Relaxed structures from a DFT study of a free-standing (100) film of 2 cation layers cut from polar orthorhombic (Pca21) HfO2; polar axis c, bare

They can include metastable forms, forms that only their symmetry keeps from distorting, and reference structures, such as a clean host or a free molecule. Many lattices were held, and may come from another functional. Learned potentials proposed many of the starting structures, and made any amorphous part.

A film (4 Hf and 8 O atoms), relaxed in r2SCAN+rVV10:
12
Lattice="5.0147 0 0 0 5.0381 0 0 0 18.5" pbc="T T F"
O 2.576 2.444 6.98
O 0.068 4.964 6.981
Hf 3.851 1.165 7.892
Hf 1.343 3.684 7.892
O 2.465 0.038 8.771
O 4.972 2.558 8.772
O 4.811 0.207 9.728
O 2.304 2.725 9.728
Hf 0.919 1.598 10.608
Hf 3.426 4.116 10.607
O 2.194 0.319 11.519
O 4.701 2.838 11.52
